Relaxed structures from a DFT study of interstitial H in amorphous InGaZnO4 of low density (5.53 g/cm³)

They can include metastable forms and reference structures, such as a clean host or a free molecule. Learned potentials proposed many of the starting structures, and made any amorphous part.

A periodic cell (24 Ga, 1 H, 24 In, 96 O and 24 Zn atoms, charge +1), relaxed in r2SCAN:
169
Lattice="13.2654 0 0 0 13.2654 0 0 0 13.2654" pbc="T T T"
In 7.642 1.772 0.058
O 3 5.63 0.103
O 11.396 2.993 0.21
Ga 2.829 1.704 0.323
Zn 10.39 9.496 0.668
Zn 13.132 2.176 0.756
O 6.695 8.677 0.822
O 5.563 4.154 0.889
O 3.658 8.642 1.02
O 8.718 10.73 1.037
O 6.315 0.464 1.081
O 7.986 5.712 1.242
Zn 9.981 5.936 1.283
O 4.206 12.004 1.282
In 10.048 12.403 1.287
O 1.939 0.438 1.383
In 5.122 10.032 1.431
Ga 2.365 11.896 1.484
Zn 3.794 4.659 1.624
O 3.179 2.86 1.695
O 12.153 12.521 1.713
O 8.201 2.767 1.83
Zn 10.246 3.031 1.846
Ga 7.553 7.407 1.79
O 9.397 7.81 1.76
Ga 7.116 4.247 1.854
O 11.254 9.776 2.359
Ga 5.44 13.055 2.541
O 10.253 1.245 2.586
O 10.729 4.733 2.6
O 0.148 2.163 2.708
Zn 3.421 7.77 2.672
O 1.446 11.059 2.801
Zn 8.071 10.72 2.879
Zn 12.713 10.881 2.946
O 4.048 5.964 2.997
O 6.176 11.232 3.002
In 2.315 1.652 3.131
Ga 10.174 8.596 3.23
In 12.095 0.674 3.34
O 9.201 12.239 3.331
O 6.64 7.349 3.404
O 3.954 9.863 3.486
O 3.945 0.372 3.608
O 6.704 4.484 3.679
In 8.495 0.945 3.784
O 6.474 0.582 4.017
Ga 5.57 5.959 4
O 11.245 7.351 4.064
O 2.18 7.993 4.105
O 8.779 9.388 4.118
Ga 2.049 9.878 4.129
Ga 11.013 5.514 4.197
O 12.135 12.224 4.44
Zn 0.006 3.187 4.545
Ga 5.242 10.627 4.549
O 0.089 9.748 4.584
O 1.904 2.854 4.699
O 9.037 2.689 4.917
Ga 8.042 4.239 4.948
Zn 7.408 8.306 4.909
O 9.323 5.607 5.003
Zn 10.233 11.769 4.955
Ga 4.983 0.497 5.164
O 12.002 1.812 5.239
O 12.447 4.838 5.18
In 12.053 8.495 5.587
O 4.891 6.173 5.686
In 2.97 6.969 5.668
O 5.919 9.369 5.677
O 2.176 10.881 5.709
O 4.941 12 5.799
O 9.422 0.158 5.868
Ga 10.353 1.82 5.989
In 0.051 11.388 5.964
O 10.972 10.362 6.054
O 4.534 1.911 6.22
In 3.009 3.436 6.334
H 12.889 0.701 6.353
O 2.009 5.28 6.389
O 7.18 4.395 6.53
O 0.225 7.343 6.508
Ga 0.179 5.535 6.599
O 7.639 7.34 6.616
Ga 9.248 6.477 6.678
O 0.003 13.255 6.924
O 10.592 7.7 7.028
In 3.646 10.855 7.129
O 2.989 8.415 7.224
Zn 5.929 5.641 7.333
O 1.546 2.579 7.521
Zn 8.512 0.373 7.603
Zn 1.103 8.674 7.561
In 6.431 8.805 7.633
O 7.139 1.783 7.697
O 9.784 5.077 7.725
In 10.064 9.583 7.721
O 0.012 10.267 7.691
O 9.996 2.078 7.787
Ga 5.449 2.466 7.784
O 4.502 4.12 7.832
In 8.393 3.492 8.008
O 8.098 10.003 7.967
In 1.366 0.679 8.306
O 12.971 4.916 8.299
O 2.73 12.316 8.275
O 4.817 9.888 8.606
O 5.571 7.108 8.653
Ga 0.674 3.472 8.911
In 3.591 7.883 9.149
O 4.785 1.539 9.207
O 7.931 12.819 9.24
In 11.025 5.471 9.298
O 7.165 4.277 9.394
O 13.063 1.902 9.468
Zn 11.081 2.098 9.455
Zn 3.692 4.679 9.509
O 0.903 8.632 9.51
Ga 12.88 10.035 9.461
O 11.032 10.087 9.475
Zn 7.889 10.861 9.617
Zn 6.264 0.472 9.722
O 2.131 3.469 10.038
O 2.619 6.27 10.067
Ga 3.159 12.357 10.069
O 2.1 0.568 10.332
O 11.693 7.174 10.331
O 10.993 3.774 10.466
O 9.191 6.147 10.52
O 4.966 12.342 10.524
O 10.221 0.841 10.621
Zn 3.672 2.076 10.646
Zn 6.264 7.409 10.562
O 6.975 9.265 10.627
In 0.518 6.998 10.718
In 5.056 10.217 10.802
O 2.949 10.664 10.795
Ga 7.91 4.903 10.914
O 0.029 10.902 11.025
O 4.43 8.208 11.083
Ga 8.737 13.184 11.126
Zn 0.627 1.498 11.223
Zn 10.489 10.464 11.245
O 4.263 3.943 11.334
O 8.702 11.329 11.313
O 7.037 0.615 11.605
O 0.226 5.165 11.586
Ga 10.297 7.15 11.615
O 6.508 5.942 11.684
Ga 1.52 10.077 11.773
In 2.116 4.441 11.946
O 7.443 3.548 12.186
Zn 11.742 4.465 12.189
O 1.41 8.298 12.19
O 9.705 8.792 12.2
Zn 10.864 1.516 12.308
Ga 5.728 4.387 12.346
O 3.999 1.139 12.357
O 12.709 0.782 12.54
In 7.749 9.839 12.626
O 1.41 2.599 12.744
In 3.281 7.498 12.651
O 5.805 10.81 12.737
In 5.372 12.87 12.662
O 10.901 6.053 12.924
O 11.074 11.138 12.925
In 12.884 12.063 12.993
O 9.315 0.486 13.089
O 1.501 11.237 13.239

A periodic cell (24 Ga, 1 H, 24 In, 96 O and 24 Zn atoms, charge +1), relaxed in HSE06:
169
Lattice="13.2654 0 0 0 13.2654 0 0 0 13.2654" pbc="T T T"
In 7.635 1.767 0.063
O 3.011 5.642 0.074
O 11.405 2.989 0.224
Ga 2.826 1.699 0.323
Zn 10.39 9.491 0.66
Zn 13.136 2.172 0.757
O 6.706 8.716 0.842
O 5.557 4.173 0.88
O 3.68 8.625 1.018
O 8.725 10.739 1.031
O 6.291 0.477 1.075
O 7.969 5.743 1.223
Zn 9.969 5.947 1.287
O 4.198 11.993 1.29
In 10.041 12.397 1.288
O 1.954 0.438 1.397
In 5.112 10.037 1.433
Ga 2.357 11.893 1.483
Zn 3.788 4.667 1.609
O 3.162 2.865 1.685
O 12.126 12.53 1.71
O 8.207 2.809 1.775
Ga 7.116 4.27 1.828
Ga 7.552 7.429 1.792
O 9.395 7.82 1.765
Zn 10.238 3.03 1.855
O 11.275 9.759 2.347
Ga 5.447 13.058 2.542
O 10.235 1.256 2.635
O 10.717 4.744 2.603
O 0.147 2.13 2.715
Zn 3.416 7.753 2.667
O 1.454 11.045 2.8
Zn 8.073 10.722 2.874
O 4.056 5.957 2.993
Zn 12.721 10.871 2.952
O 6.174 11.241 2.998
In 2.326 1.659 3.125
Ga 10.187 8.599 3.225
In 12.079 0.664 3.346
O 9.22 12.227 3.336
O 6.644 7.351 3.403
O 3.964 9.865 3.485
O 3.967 0.401 3.6
O 6.725 4.501 3.663
In 8.515 0.903 3.854
O 6.492 0.577 4.02
Ga 5.575 5.962 3.992
O 11.248 7.36 4.071
O 2.2 7.993 4.116
O 8.791 9.388 4.103
Ga 2.064 9.873 4.132
Ga 11.028 5.523 4.19
O 12.159 12.217 4.442
Zn 0.008 3.172 4.535
Ga 5.243 10.637 4.544
O 0.102 9.742 4.602
O 1.909 2.831 4.701
O 9.028 2.681 4.94
Ga 8.056 4.245 4.932
Zn 7.415 8.317 4.901
O 9.351 5.593 5.015
Zn 10.261 11.757 4.964
Ga 4.995 0.511 5.159
O 12.003 1.8 5.247
O 12.462 4.838 5.16
In 12.059 8.491 5.591
O 4.884 6.19 5.67
In 2.964 6.963 5.677
O 5.942 9.4 5.676
O 2.2 10.867 5.713
O 4.936 12.012 5.787
O 9.434 0.158 5.872
Ga 10.361 1.825 5.997
In 0.079 11.378 5.962
O 10.981 10.344 6.069
O 4.532 1.913 6.22
H 12.906 0.689 6.339
In 3.003 3.424 6.328
O 2.006 5.267 6.359
O 7.203 4.44 6.513
O 0.21 7.336 6.522
Ga 0.181 5.528 6.589
O 7.66 7.366 6.609
Ga 9.251 6.476 6.678
O 0.048 13.251 6.893
O 10.588 7.705 7.018
In 3.659 10.884 7.13
O 2.972 8.374 7.244
Zn 5.909 5.642 7.31
O 1.575 2.565 7.535
Zn 8.498 0.397 7.607
O 7.136 1.807 7.631
Zn 1.09 8.655 7.596
In 6.439 8.815 7.617
O 9.773 5.091 7.75
In 10.061 9.568 7.72
O 0.053 10.296 7.702
O 9.99 2.089 7.787
Ga 5.446 2.467 7.786
O 4.491 4.117 7.825
In 8.388 3.502 7.973
O 8.107 9.983 7.992
In 1.374 0.672 8.298
O 12.96 4.883 8.27
O 2.748 12.33 8.276
O 5.597 7.125 8.642
O 4.815 9.89 8.588
Ga 0.66 3.451 8.896
In 3.625 7.858 9.133
O 4.805 1.55 9.217
O 7.923 12.832 9.245
In 11.026 5.444 9.31
O 13.069 1.869 9.441
O 7.175 4.215 9.389
Zn 11.082 2.085 9.459
Zn 3.652 4.669 9.505
O 0.838 8.639 9.531
O 11.026 10.094 9.461
Ga 12.869 10.067 9.455
Zn 7.876 10.874 9.618
Zn 6.257 0.465 9.752
O 2.091 3.481 10.05
O 2.606 6.286 10.033
Ga 3.162 12.361 10.07
O 2.107 0.571 10.316
O 11.677 7.136 10.339
O 11.082 3.763 10.472
O 9.189 6.091 10.545
O 4.962 12.332 10.529
O 10.201 0.857 10.639
Zn 6.263 7.424 10.57
O 6.955 9.285 10.649
Zn 3.668 2.07 10.65
In 0.503 7.017 10.74
In 5.038 10.214 10.806
O 2.943 10.682 10.809
Ga 7.88 4.873 10.904
O 0.026 10.932 11.017
O 4.413 8.211 11.075
Ga 8.735 13.183 11.136
Zn 0.627 1.487 11.211
Zn 10.475 10.444 11.242
O 4.234 3.93 11.336
O 8.701 11.332 11.312
O 7.039 0.596 11.628
O 6.478 5.918 11.645
Ga 10.278 7.131 11.616
O 0.248 5.222 11.656
Ga 1.503 10.098 11.768
In 2.104 4.438 11.956
O 7.404 3.528 12.177
Zn 11.758 4.48 12.216
O 1.411 8.322 12.189
O 9.687 8.779 12.19
Zn 10.865 1.51 12.327
Ga 5.703 4.379 12.337
O 3.985 1.115 12.36
O 12.713 0.772 12.534
In 3.264 7.515 12.647
In 7.741 9.861 12.631
O 1.413 2.592 12.739
O 5.789 10.814 12.736
In 5.365 12.864 12.671
O 10.897 6.062 12.934
O 11.076 11.127 12.919
In 12.864 12.064 12.996
O 9.312 0.487 13.11
O 1.472 11.241 13.248

A periodic cell (24 Ga, 24 In, 96 O and 24 Zn atoms), relaxed in r2SCAN:
168
Lattice="13.2654 0 0 0 13.2654 0 0 0 13.2654" pbc="T T T"
O 2.965 5.692 0.043
In 7.659 1.797 0.06
O 11.402 3.061 0.189
Ga 2.833 1.749 0.277
Zn 13.13 2.225 0.747
Zn 10.402 9.501 0.692
O 6.736 8.713 0.82
O 5.538 4.213 0.855
O 8.739 10.765 1.019
O 6.323 0.488 1.081
O 3.682 8.672 1.059
Zn 9.987 5.978 1.247
O 1.967 0.441 1.312
O 7.99 5.755 1.255
O 4.217 12.016 1.259
In 10.083 12.414 1.293
In 5.153 10.058 1.41
Ga 2.367 11.877 1.423
Zn 3.751 4.704 1.564
O 3.152 2.893 1.668
O 8.19 2.816 1.824
Zn 10.247 3.056 1.838
Ga 7.091 4.294 1.83
Ga 7.579 7.455 1.821
O 9.437 7.839 1.769
O 12.178 12.527 1.778
O 11.226 9.84 2.406
Ga 5.437 13.063 2.53
O 10.258 1.268 2.573
O 10.731 4.767 2.561
O 0.154 2.156 2.674
Zn 3.444 7.826 2.733
Zn 8.07 10.747 2.848
O 1.472 11.098 2.798
O 3.986 5.974 2.966
Zn 12.723 10.913 3.004
O 6.169 11.244 2.994
In 2.311 1.633 3.081
Ga 10.175 8.642 3.285
O 9.21 12.26 3.321
In 12.093 0.686 3.384
O 6.561 7.356 3.375
O 3.943 9.88 3.529
O 3.953 0.388 3.595
O 6.655 4.509 3.662
In 8.496 0.962 3.773
O 6.479 0.576 4.011
Ga 5.489 5.968 3.987
O 8.652 9.331 4.014
O 11.232 7.367 4.095
O 2.174 8.024 4.135
Ga 10.985 5.53 4.168
Ga 2.031 9.918 4.16
Zn 0.006 3.189 4.485
O 0.087 9.759 4.56
Ga 5.262 10.624 4.555
O 12.203 12.289 4.597
O 1.883 2.774 4.69
O 8.981 2.7 4.925
Ga 7.987 4.249 4.937
Zn 7.348 8.269 4.899
O 9.294 5.597 4.981
Zn 10.232 11.801 4.952
O 12.442 4.842 5.106
Ga 4.988 0.487 5.158
O 11.937 1.91 5.153
In 12.146 8.438 5.628
O 4.814 6.242 5.671
In 2.823 6.939 5.728
O 5.946 9.4 5.716
O 10.773 10.224 5.83
O 2.109 10.903 5.781
O 4.93 11.995 5.787
O 9.427 0.182 5.853
Ga 10.348 1.852 5.972
In 13.249 11.28 6.095
O 4.568 1.896 6.224
In 2.951 3.273 6.371
O 2.003 5.129 6.397
O 7.11 4.364 6.521
O 0.389 7.218 6.452
Ga 0.173 5.421 6.56
O 7.621 7.294 6.589
Ga 9.256 6.479 6.656
O 10.652 7.606 7.059
In 3.65 10.851 7.137
Zn 5.88 5.671 7.268
O 2.909 8.444 7.25
O 12.767 9.675 7.44
O 1.472 2.323 7.508
Zn 8.555 0.378 7.606
O 7.141 1.763 7.723
O 9.757 5.056 7.699
In 6.525 8.817 7.653
In 10.262 9.56 7.711
O 9.994 2.082 7.777
Ga 5.463 2.496 7.79
O 4.463 4.118 7.807
Zn 1.019 8.511 7.753
In 8.375 3.49 7.988
O 8.247 9.896 8.015
O 13.207 12.159 8.033
O 12.914 4.776 8.217
O 2.9 12.411 8.254
In 1.194 0.463 8.4
O 5.611 7.115 8.648
O 4.861 9.877 8.597
Ga 0.644 3.352 8.843
In 3.677 7.95 9.119
O 4.827 1.585 9.234
In 11.028 5.484 9.244
Ga 12.888 10.607 9.188
O 7.981 12.816 9.237
O 7.178 4.237 9.414
Zn 3.606 4.762 9.429
O 11.036 10.401 9.428
O 13.021 1.846 9.509
Zn 11.054 2.127 9.456
O 0.897 9.048 9.604
Zn 8.031 10.852 9.598
Zn 6.33 0.524 9.704
O 2.52 6.392 9.909
O 2.093 3.528 9.96
Ga 3.272 12.455 10.049
O 11.681 7.223 10.233
O 2.136 0.605 10.354
O 11.018 3.813 10.449
O 9.198 6.161 10.493
O 5.062 12.381 10.52
O 10.211 0.897 10.646
Zn 3.654 2.147 10.61
Zn 6.281 7.439 10.578
O 6.999 9.282 10.628
In 0.495 7.196 10.661
In 5.093 10.25 10.8
O 3.016 10.767 10.782
Ga 7.922 4.912 10.909
O 0.035 11.193 10.943
O 4.432 8.235 11.097
Ga 8.758 13.196 11.137
Zn 0.628 1.465 11.249
Zn 10.582 10.521 11.247
O 4.218 4.034 11.277
O 8.749 11.349 11.326
O 0.217 5.334 11.548
Ga 1.463 10.162 11.543
O 7.074 0.649 11.607
Ga 10.308 7.19 11.561
O 6.524 5.957 11.667
In 2.063 4.516 11.877
O 7.426 3.574 12.195
Zn 11.771 4.529 12.155
O 1.385 8.411 12.156
O 9.756 8.834 12.169
O 4.049 1.22 12.337
Zn 10.866 1.56 12.325
Ga 5.701 4.417 12.305
O 12.702 0.815 12.593
In 7.787 9.867 12.611
In 5.392 12.91 12.649
O 1.409 2.656 12.7
In 3.225 7.599 12.673
O 5.841 10.845 12.732
O 10.907 6.107 12.885
O 11.13 11.137 12.963
In 12.929 12.089 13.014
O 9.336 0.506 13.109
O 1.515 11.203 13.184

A periodic cell (24 Ga, 1 H, 24 In, 96 O and 24 Zn atoms, charge -1), relaxed in r2SCAN:
169
Lattice="13.2654 0 0 0 13.2654 0 0 0 13.2654" pbc="T T T"
In 7.668 1.767 0.091
O 2.919 5.614 0.111
O 11.418 3.013 0.216
Ga 2.806 1.676 0.266
Zn 13.158 2.168 0.732
Zn 10.405 9.507 0.728
O 5.596 4.17 0.879
O 6.769 8.715 0.884
O 3.692 8.573 1.002
O 8.748 10.767 1.032
O 6.278 0.49 1.069
O 4.188 11.978 1.241
O 1.924 0.393 1.323
O 8.033 5.758 1.299
Zn 10.032 5.976 1.292
In 10.086 12.413 1.331
In 5.113 10.006 1.423
Ga 2.336 11.831 1.36
O 3.207 2.801 1.648
Zn 3.785 4.621 1.563
O 8.232 2.798 1.845
O 9.488 7.832 1.823
O 12.18 12.536 1.77
Zn 10.29 3.066 1.887
Ga 7.144 4.282 1.852
Ga 7.624 7.46 1.878
O 11.214 9.871 2.449
Ga 5.425 13.052 2.527
O 10.273 1.267 2.606
O 10.789 4.787 2.621
O 0.175 2.146 2.681
Zn 3.415 7.718 2.654
O 1.467 11.01 2.729
Zn 8.053 10.762 2.855
O 4.025 5.903 2.962
O 6.155 11.256 2.991
In 2.308 1.62 3.096
Zn 12.721 10.922 3.051
In 12.111 0.696 3.408
O 6.593 7.327 3.417
Ga 10.185 8.665 3.353
O 3.978 9.82 3.447
O 9.202 12.261 3.35
O 3.94 0.358 3.595
O 6.706 4.484 3.682
In 8.505 0.97 3.811
O 6.473 0.61 3.991
Ga 5.523 5.929 3.988
O 8.607 9.323 4.001
O 2.165 7.97 4.072
Ga 2.046 9.857 4.107
Ga 11.056 5.6 4.217
O 11.273 7.447 4.208
Zn 0.046 3.219 4.547
Ga 5.225 10.616 4.535
O 1.95 2.914 4.623
O 0.13 9.878 4.649
O 12.171 12.281 4.587
O 9.016 2.721 4.944
Zn 7.311 8.297 4.939
Ga 8.051 4.284 4.952
O 9.342 5.649 4.996
Zn 10.267 11.818 4.995
Ga 4.989 0.485 5.148
O 11.956 1.95 5.16
O 12.489 4.89 5.175
O 4.844 6.189 5.667
In 2.9 6.998 5.709
In 12.159 8.617 5.744
O 5.833 9.367 5.732
O 2.297 10.762 5.718
O 4.985 11.999 5.778
O 9.441 0.198 5.869
O 10.661 10.176 5.862
Ga 10.377 1.861 5.997
H 1.204 0.018 6.138
In 0.287 11.585 6.078
O 4.532 1.897 6.203
In 2.981 3.381 6.344
O 2.033 5.243 6.43
O 7.194 4.471 6.537
O 0.356 7.348 6.521
Ga 0.206 5.546 6.614
O 7.674 7.378 6.636
Ga 9.278 6.497 6.686
In 3.755 10.766 7.135
O 10.648 7.649 7.173
Zn 5.856 5.643 7.302
O 3.034 8.405 7.25
O 1.481 2.504 7.478
O 12.995 9.956 7.511
Zn 8.556 0.405 7.626
O 7.165 1.804 7.596
O 9.8 5.067 7.706
Zn 1.123 8.681 7.731
In 6.409 8.757 7.687
In 9.998 9.554 7.69
O 10 2.088 7.796
Ga 5.466 2.436 7.756
O 4.522 4.089 7.825
In 8.397 3.507 7.993
O 8.039 9.993 7.992
O 12.884 12.505 8.043
In 1.242 0.525 8.114
O 2.793 12.23 8.231
O 12.996 4.918 8.307
O 5.531 7.057 8.689
O 4.872 9.864 8.666
Ga 0.701 3.437 8.889
Ga 12.592 11.002 9.045
O 4.842 1.532 9.202
In 3.52 7.864 9.24
In 11.048 5.52 9.264
O 10.815 10.511 9.339
O 7.962 12.847 9.255
O 13.017 1.972 9.498
Zn 11.069 2.143 9.476
O 7.228 4.202 9.462
Zn 3.815 4.651 9.547
O 1.478 8.562 9.605
Zn 7.956 10.864 9.634
Zn 6.285 0.452 9.747
O 2.194 3.457 9.971
Ga 3.18 12.371 10.013
O 2.08 0.57 10.187
O 2.745 6.162 10.3
O 11.728 7.235 10.295
O 10.875 3.84 10.463
O 9.211 6.216 10.501
O 4.994 12.34 10.513
Zn 3.617 2.03 10.574
Zn 6.25 7.402 10.602
O 10.213 0.885 10.652
In 0.532 7.041 10.699
O 7.002 9.244 10.671
In 5.068 10.213 10.823
O 2.977 10.724 10.828
O 13.205 10.93 10.797
Ga 8.001 4.9 10.931
O 4.446 8.217 11.144
Ga 8.752 13.191 11.144
Zn 0.633 1.438 11.164
Zn 10.559 10.478 11.231
O 8.722 11.342 11.34
O 4.317 3.867 11.355
O 0.207 5.162 11.496
Ga 1.416 10.028 11.473
O 7.054 0.621 11.634
Ga 10.341 7.184 11.602
O 6.561 5.912 11.676
In 2.126 4.461 11.862
O 7.529 3.559 12.235
Zn 11.743 4.467 12.153
O 1.299 8.332 12.225
O 9.776 8.827 12.203
O 3.94 1.068 12.287
Zn 10.873 1.524 12.337
Ga 5.787 4.354 12.327
O 12.717 0.771 12.53
In 3.184 7.487 12.623
In 7.78 9.851 12.636
O 1.41 2.599 12.682
O 5.833 10.811 12.749
In 5.361 12.863 12.651
O 10.918 6.065 12.907
O 11.121 11.121 12.944
In 12.908 12.063 13.027
O 9.34 0.483 13.125
O 1.47 11.172 13.098

A periodic cell (24 Ga, 1 H, 24 In, 96 O and 24 Zn atoms, charge -1), relaxed in HSE06:
169
Lattice="13.2654 0 0 0 13.2654 0 0 0 13.2654" pbc="T T T"
In 7.66 1.765 0.09
O 2.927 5.625 0.087
O 11.423 3.016 0.229
Ga 2.804 1.682 0.266
Zn 13.162 2.182 0.732
Zn 10.409 9.516 0.715
O 5.592 4.193 0.876
O 6.776 8.75 0.895
O 3.708 8.565 0.994
O 8.754 10.777 1.026
O 6.262 0.497 1.061
O 4.181 11.969 1.248
O 1.938 0.401 1.337
O 8.023 5.785 1.272
Zn 10.028 5.99 1.293
In 10.07 12.419 1.336
In 5.105 10.012 1.417
Ga 2.333 11.839 1.376
O 3.194 2.812 1.642
Zn 3.779 4.636 1.554
O 8.236 2.835 1.791
Ga 7.148 4.305 1.828
O 9.484 7.844 1.82
O 12.148 12.549 1.773
Zn 10.277 3.068 1.892
Ga 7.625 7.476 1.868
O 11.241 9.852 2.432
Ga 5.433 13.052 2.524
O 10.251 1.276 2.644
O 10.774 4.8 2.626
O 0.174 2.123 2.688
Zn 3.41 7.719 2.65
O 1.472 11.003 2.738
Zn 8.056 10.759 2.853
O 4.041 5.912 2.957
O 6.152 11.258 2.985
In 2.319 1.631 3.089
Zn 12.726 10.918 3.062
Ga 10.202 8.664 3.337
In 12.094 0.697 3.414
O 6.613 7.332 3.413
O 3.98 9.822 3.441
O 9.211 12.254 3.354
O 3.958 0.383 3.581
O 6.733 4.506 3.665
In 8.517 0.936 3.868
O 6.487 0.602 3.992
Ga 5.54 5.937 3.974
O 8.64 9.333 4
O 2.182 7.968 4.086
Ga 2.049 9.851 4.12
Ga 11.069 5.61 4.214
O 11.276 7.456 4.212
Zn 0.045 3.208 4.531
Ga 5.221 10.618 4.526
O 1.952 2.889 4.627
O 12.187 12.284 4.583
O 0.136 9.876 4.666
Ga 8.065 4.292 4.941
Zn 7.335 8.309 4.931
O 9.006 2.715 4.956
O 9.37 5.635 5.018
Zn 10.286 11.817 5.002
Ga 4.994 0.493 5.136
O 11.95 1.946 5.163
O 12.501 4.886 5.154
O 4.852 6.191 5.647
In 2.914 6.978 5.705
O 5.86 9.387 5.716
O 2.31 10.733 5.738
In 12.153 8.622 5.754
O 4.974 12.006 5.76
O 9.445 0.205 5.873
O 10.681 10.193 5.897
Ga 10.376 1.871 6.002
In 0.294 11.573 6.084
H 1.209 13.25 6.142
O 4.534 1.893 6.198
In 2.974 3.362 6.34
O 2.032 5.228 6.398
O 7.216 4.5 6.526
O 0.325 7.332 6.518
Ga 0.208 5.535 6.6
O 7.684 7.395 6.631
Ga 9.278 6.501 6.695
In 3.764 10.806 7.14
O 10.632 7.671 7.16
Zn 5.848 5.646 7.286
O 3.043 8.349 7.256
O 1.505 2.471 7.483
O 13.029 9.953 7.509
Zn 8.544 0.43 7.633
O 7.163 1.826 7.568
O 9.791 5.088 7.74
Zn 1.131 8.646 7.718
In 6.394 8.765 7.664
In 9.982 9.554 7.693
O 9.992 2.105 7.794
Ga 5.461 2.428 7.754
O 4.518 4.078 7.812
In 8.392 3.523 7.973
O 8.033 9.967 8.014
O 12.894 12.488 8.048
In 1.235 0.507 8.125
O 2.804 12.246 8.239
O 12.992 4.882 8.28
O 4.875 9.889 8.645
O 5.537 7.077 8.676
Ga 0.699 3.412 8.869
Ga 12.6 10.98 9.039
O 4.85 1.537 9.207
In 3.507 7.829 9.236
In 11.058 5.49 9.282
O 10.826 10.488 9.33
O 7.952 12.852 9.258
O 13.023 1.946 9.477
Zn 11.073 2.129 9.478
O 7.234 4.173 9.455
Zn 3.809 4.623 9.545
O 1.476 8.505 9.589
Zn 7.93 10.87 9.637
Zn 6.275 0.447 9.77
O 2.172 3.452 9.973
Ga 3.177 12.371 10.021
O 2.078 0.563 10.191
O 2.77 6.139 10.299
O 11.717 7.207 10.299
O 10.952 3.827 10.474
O 9.215 6.167 10.535
O 4.984 12.331 10.521
Zn 3.61 2.017 10.579
Zn 6.229 7.413 10.596
O 10.191 0.901 10.666
In 0.514 7.063 10.723
O 6.978 9.261 10.694
In 5.048 10.21 10.817
O 2.964 10.731 10.839
O 13.205 10.911 10.789
Ga 7.966 4.889 10.928
O 4.421 8.224 11.129
Ga 8.747 13.19 11.145
Zn 0.633 1.443 11.161
Zn 10.555 10.469 11.225
O 8.723 11.344 11.335
O 4.298 3.842 11.362
O 0.229 5.208 11.541
Ga 1.409 10.059 11.513
O 7.054 0.605 11.649
O 6.524 5.899 11.647
Ga 10.329 7.174 11.606
In 2.128 4.471 11.85
O 7.491 3.545 12.223
Zn 11.761 4.487 12.179
O 1.309 8.353 12.225
O 9.765 8.822 12.192
O 3.929 1.048 12.297
Ga 5.762 4.348 12.325
Zn 10.872 1.523 12.352
O 12.72 0.771 12.529
In 3.18 7.497 12.62
In 7.772 9.874 12.637
O 1.415 2.606 12.679
O 5.816 10.816 12.745
In 5.354 12.858 12.657
O 10.933 6.088 12.919
O 11.123 11.128 12.935
O 9.335 0.49 13.143
O 1.443 11.195 13.12
In 12.887 12.08 13.053
